Relaxed structures: amorphous Si69P21Al10 oxide

A learned potential made each cell by melting and quenching, and DFT then relaxed it at 0 K.

A cell of the glass, with its volume free (Al3O68P7Si23), relaxed in r2SCAN+rVV10:
101
Lattice="11.1406 0 0 0 11.1406 0 0 0 11.1406" pbc="T T T"
Si 7.897 0.073 0.211
O 9.241 0.884 0.28
O 7.023 7.303 0.338
Si 4.177 10.61 0.257
O 4.531 6.651 0.581
O 8.086 9.671 0.656
Si 0.837 6.758 0.993
O 5.536 3.511 1.076
O 10.521 2.891 1.161
O 6.882 0.683 1.331
Si 1.664 3.904 1.312
O 0.592 5.183 1.31
Si 7.367 8.436 1.391
O 3.083 4.681 1.577
O 10.809 7.653 1.628
O 8.159 3.485 1.742
Si 3.533 6.214 1.748
O 2.244 7.19 1.67
O 4.315 10.506 1.911
Si 6.622 3.561 2.234
Si 9.644 3.596 2.334
O 6.021 8.803 2.272
O 8.363 7.882 2.53
O 1.509 3.009 2.698
Si 7.062 0.858 2.914
Si 9.913 8.102 2.86
O 6.495 4.959 3.039
O 9.602 5.157 3.03
P 5.121 9.816 3.042
O 4.259 6.399 3.2
O 8.606 0.578 3.273
O 6.505 2.323 3.301
O 10.202 9.609 3.282
O 0.247 0.741 3.382
O 6.112 10.879 3.635
O 10.154 2.88 3.703
Si 10.026 11.117 3.745
Si 0.559 2.306 3.798
Si 5.493 5.77 3.965
O 4.337 9.219 4.132
O 10.244 7.207 4.199
P 10.25 5.666 4.365
O 6.49 6.967 4.591
O 0.36 5.083 4.801
O 4.96 4.759 5.147
O 1.104 2.303 5.324
O 9.824 0.019 5.383
O 9.076 5.571 5.52
O 5.421 2.422 5.948
O 4.282 0.012 6.022
O 7.176 4.162 6.008
P 6.565 7.667 5.96
O 7.584 8.838 5.994
P 5.573 3.911 6.314
O 5.216 8.074 6.405
Al 3.968 9.478 6.441
O 6.858 0.198 6.492
O 2.339 8.957 6.501
P 8.09 5.248 6.646
Si 5.383 0.919 6.685
O 11.052 9.525 6.782
P 10.335 10.858 6.789
Si 0.613 2.489 6.873
O 7.211 6.549 6.883
O 10.389 3.31 6.973
Si 7.54 10.072 7.206
O 0.055 0.856 7.294
O 5.21 4.364 7.636
O 9.046 10.602 7.617
Si 1.254 8.981 7.65
O 1.652 3.05 7.941
O 8.6 4.885 7.979
O 0.93 7.457 8.131
O 4.213 9.583 8.218
O 5.274 1.157 8.261
O 6.808 9.356 8.42
Al 10.109 4.023 8.536
O 1.259 9.954 8.936
O 11.08 5.381 9.019
Si 5.347 8.992 9.132
O 2.596 1.101 9.28
P 11.118 6.89 9.258
O 5.416 7.393 9.324
O 9.837 7.6 9.331
Al 2.501 2.821 9.513
Si 5.879 1.227 9.738
O 10.049 2.781 9.715
O 7.158 0.237 9.926
Si 1.703 0.003 9.972
O 6.484 2.685 9.976
O 3.992 3.604 9.965
O 6.198 5.156 10.325
O 0.894 7.052 10.542
Si 5.437 3.765 10.58
O 0.429 0.728 10.69
Si 5.774 6.637 10.697
O 5.16 9.511 10.692
O 4.754 0.88 10.864
Si 10.447 1.879 10.967
O 1.631 3.163 11.037
O 2.612 10.4 11.129

A cell of the glass, with its volume free (Al3O66P7Si22), relaxed in r2SCAN+rVV10:
98
Lattice="11.2637 0 0 0 11.2637 0 0 0 11.2637" pbc="T T T"
O 2.518 1.847 0.004
O 8.582 3.172 0.127
O 5.639 6.62 0.109
Si 8.164 10.323 0.107
O 4.77 11.198 0.129
Al 9.906 6.704 0.444
O 8.143 6.832 0.471
O 6.185 2.084 0.607
O 11.017 2.918 0.641
P 9.924 3.861 0.56
P 6.949 5.904 0.557
Si 5.203 0.957 1.307
O 1.594 7.388 1.324
P 2.45 2.147 1.541
O 8.362 10.298 1.694
O 2.343 3.538 1.932
O 9.483 4.591 1.933
O 6.942 5.161 1.91
O 3.846 1.511 1.999
O 10.519 7.208 1.973
O 1.328 1.171 2.059
O 6.054 0.169 2.424
P 0.605 7.713 2.541
Si 7.605 11.217 2.839
O 8.268 1.447 2.886
Si 8.252 4.906 2.955
O 0.719 9.099 2.969
Si 0.359 1.158 3.405
O 10.636 2.473 3.554
O 10.599 11.211 3.591
O 0.947 6.703 3.707
O 8.305 6.262 3.757
O 5.205 7.607 3.773
Si 9.091 2.306 3.979
O 8.235 3.698 4.005
O 7.893 10.525 4.224
O 9.557 8.402 4.463
Al 9.591 10.106 4.452
O 1.463 1.186 4.567
Si 8.523 7.32 4.952
P 5.579 7.65 5.176
Si 1.325 6.948 5.289
O 2.603 7.912 5.364
O 7.086 7.913 5.453
O 8.99 1.745 5.554
O 3.088 10.588 5.561
Si 2.206 0.659 5.856
O 1.481 5.45 5.933
O 5.276 6.3 5.945
O 4.907 8.757 6.08
O 0.212 7.683 6.22
Si 3.306 9.114 6.176
O 9.665 10.645 6.177
O 9.079 6.569 6.287
O 3.115 1.891 6.357
O 0.006 3.442 6.445
P 9.132 0.698 6.665
O 1.127 0.19 6.975
P 0.715 4.571 7.033
O 4.451 4.116 7.129
Si 10.356 6.988 7.162
O 7.767 0.555 7.337
O 5.536 1.81 7.267
Si 4.718 5.707 7.347
Si 4.108 2.567 7.414
O 2.808 9.134 7.717
O 10.065 1.151 7.814
O 11.031 5.635 7.763
O 3.389 6.374 7.936
O 1.729 4.224 8.13
Si 0.221 0.43 8.264
Si 6.577 1.171 8.282
O 9.938 8.004 8.359
O 5.867 5.946 8.524
O 3.523 2.276 8.909
O 11.207 10.242 8.99
O 5.963 11.168 9.039
Al 2.662 5.311 9.146
O 0.913 1.476 9.263
O 7.101 2.287 9.341
Si 3.037 9.513 9.254
O 2.848 11.097 9.46
Si 10.391 8.974 9.557
Si 2.462 1.381 9.74
O 4.532 9.117 9.731
Si 5.456 5.521 10.028
O 4.072 4.779 10.073
O 1.677 6.124 10.271
O 2.043 8.766 10.275
Si 5.504 10.264 10.297
O 9.243 9.509 10.513
O 6.854 4.829 10.673
O 11.014 7.836 10.682
O 8.192 0.608 10.912
Si 7.503 2.075 10.909
O 10.125 5.134 10.965
Si 1.408 7.482 10.978
O 6.782 9.585 10.983

A cell of the glass, with its volume free (Al3O68P7Si23), relaxed in r2SCAN+rVV10:
101
Lattice="11.3742 0 0 0 11.3742 0 0 0 11.3742" pbc="T T T"
O 9.964 2.244 0.144
O 6.921 6.074 0.27
P 2.381 3.296 0.42
O 3.678 2.595 0.511
O 8.968 4.62 0.708
O 7.346 2.528 0.8
Si 5.664 2.747 0.834
O 1.543 7.458 0.829
Si 8.856 2.953 1.099
O 0.5 10.011 1.458
O 5.488 4.195 1.605
Si 6.103 5.668 1.638
O 1.815 3.697 1.849
O 4.911 6.768 1.787
O 5.334 1.504 1.897
O 9.215 2.722 2.617
O 7.272 5.769 2.729
O 2.671 6.102 2.911
Si 0.285 9.422 2.921
P 3.886 6.877 3.001
O 3.014 1.981 3.086
Si 4.424 1.147 3.178
O 0.513 1.981 3.151
P 1.764 2.816 3.164
O 0.14 7.814 3.193
O 3.746 8.418 3.174
O 4.022 10.964 3.329
O 8.281 8.102 3.541
O 10.224 10.005 3.521
O 1.578 9.932 3.736
Al 10.27 2.338 3.894
O 9.658 6.027 3.939
Si 8.124 6.499 3.858
Si 3.16 9.739 3.96
O 4.809 6.342 4.16
O 1.818 3.813 4.311
Si 10.92 6.938 4.398
Si 9.175 9.153 4.396
O 5.148 1.681 4.526
O 10.609 3.731 4.824
O 9.757 1.072 5.013
O 0.56 6.004 5.201
O 7.283 6.218 5.229
Si 0.587 4.369 5.322
O 5.901 8.367 5.254
O 8.138 9.928 5.342
Si 5.757 6.77 5.399
O 10.191 8.165 5.387
O 3.355 9.491 5.539
O 2.288 1.033 5.586
O 5.745 10.861 5.794
Si 5.471 1.056 5.969
Si 6.667 9.574 5.979
P 10.254 0.743 6.418
O 10.724 10.679 6.491
O 6.785 1.71 6.614
O 5.016 6.183 6.677
O 11.295 1.76 6.804
O 0.975 3.952 6.792
O 1.161 8.709 6.834
P 2.741 0.957 6.981
Al 10.855 8.983 7.005
Si 2.585 9.378 6.962
O 4.288 1.261 7.083
O 9.087 0.825 7.435
O 6.857 9.132 7.501
O 2.553 10.907 7.616
Si 7.609 1.237 7.925
O 2.147 1.937 8.029
Si 0.715 2.835 7.995
O 3.49 8.479 7.955
Si 4.851 5.693 8.199
O 9.993 8.411 8.326
O 5.813 4.413 8.355
O 3.34 5.262 8.577
O 6.981 0.018 8.748
O 7.649 2.496 8.893
Si 6.76 9.8 8.99
O 11.07 2.144 9.13
O 0.991 4.121 9.103
O 5.252 6.953 9.148
Si 4.358 8.31 9.299
Si 6.668 3.619 9.461
Si 2.053 5.19 9.544
O 5.237 9.624 9.536
O 1.498 6.722 9.768
O 7.84 4.704 9.876
Al 9.287 8.332 9.885
O 7.722 9.041 9.961
O 1.24 9.183 10.364
O 5.642 3.091 10.573
O 9.146 6.667 10.621
O 3.409 8.071 10.602
Si 11.227 1.732 10.659
O 0.072 0.146 10.771
P 1.881 7.83 10.843
O 2.498 4.644 11.065
P 8.272 5.554 11.068
O 10.107 9.206 11.115
O 1.274 2.397 11.237
Si 0.079 9.986 11.274

A cell of the glass, with its volume free (Al4O65P6Si22), relaxed in r2SCAN+rVV10:
97
Lattice="11.2214 0 0 0 11.2214 0 0 0 11.2214" pbc="T T T"
O 1.962 1.487 0.228
O 3.871 9.181 0.344
Si 3.858 5.528 0.687
O 10.003 7.877 0.682
O 1.417 8.18 0.658
O 5.195 0.034 0.999
O 8.189 1.11 1.179
O 7.018 7.865 1.319
Si 0.026 8.597 1.332
O 4.869 6.56 1.401
O 11.198 10.217 1.369
O 0.955 3.395 1.491
P 1.613 1.998 1.631
Si 4.272 10.037 1.641
O 3.124 4.9 1.984
O 0.463 1.213 2.324
Si 5.727 7.545 2.338
O 0.182 5.822 2.386
O 2.825 2.01 2.524
O 5.093 8.987 2.619
O 3.104 10.632 2.578
Si 8.152 0.846 2.749
Si 10.943 11.012 2.729
Si 0.429 4.284 2.784
O 0.126 8.359 2.94
O 9.389 11.058 3.056
O 6.793 0.24 3.37
O 10.336 3.715 3.42
Si 2.793 5.301 3.517
Si 0.532 6.942 3.546
O 8.453 2.166 3.609
Al 3.276 0.709 3.725
O 2.147 6.789 3.734
O 6.061 6.789 3.759
O 1.615 4.244 3.908
O 0.321 10.763 4.283
O 4.075 5.203 4.443
Si 9.552 2.856 4.519
O 4.72 0.506 4.622
P 6.239 0.366 4.889
O 2.005 1.184 4.938
O 10.889 6.692 4.862
Si 5.281 6.085 5.022
O 10.715 1.769 5.101
P 0.608 0.728 5.253
O 6.561 10.188 5.472
O 6.823 1.471 5.655
O 8.967 3.758 5.673
O 9.077 8.588 5.661
O 6.022 5.019 5.992
O 4.727 7.27 6.054
Si 10.013 7.357 6.056
Al 7.733 9.359 6.47
O 0.468 0.29 6.745
O 9.237 6.136 6.768
O 6.905 7.902 7.038
Si 9.025 4.556 7.095
O 11.154 7.926 7.094
O 2.698 10.364 7.153
P 5.481 7.581 7.404
Si 6.069 4.779 7.618
P 1.553 10.919 7.838
O 7.601 4.463 7.903
O 10.127 3.905 8.006
O 8.187 10.134 7.973
O 5.504 6.236 8.197
O 4.815 8.65 8.192
O 5.111 3.743 8.418
Si 0 8.439 8.585
O 0.625 9.95 8.647
O 1.798 0.848 8.836
O 9.753 8.567 9.34
Si 8.701 9.903 9.446
O 2.737 3.217 9.515
O 2.896 8.394 9.546
O 0.647 7.328 9.574
Al 10.05 3.678 9.737
O 4.77 10.588 9.689
Si 4.337 3.356 9.798
Si 1.627 2.107 9.894
Si 4.365 9.027 9.921
O 0.186 2.634 10.002
O 6.917 0.716 10.219
O 9.331 11.194 10.19
O 8.766 2.644 10.324
O 4.702 1.924 10.408
O 7.867 6.839 10.43
O 5.627 7.938 10.396
O 10.129 5.226 10.476
Si 1.98 7.522 10.529
Al 9.65 6.814 10.598
O 7.64 9.317 10.596
Si 5.395 0.497 10.662
Si 8.357 1.197 10.775
O 2.744 6.174 10.937
O 4.618 4.45 10.977
P 7.026 7.957 10.984
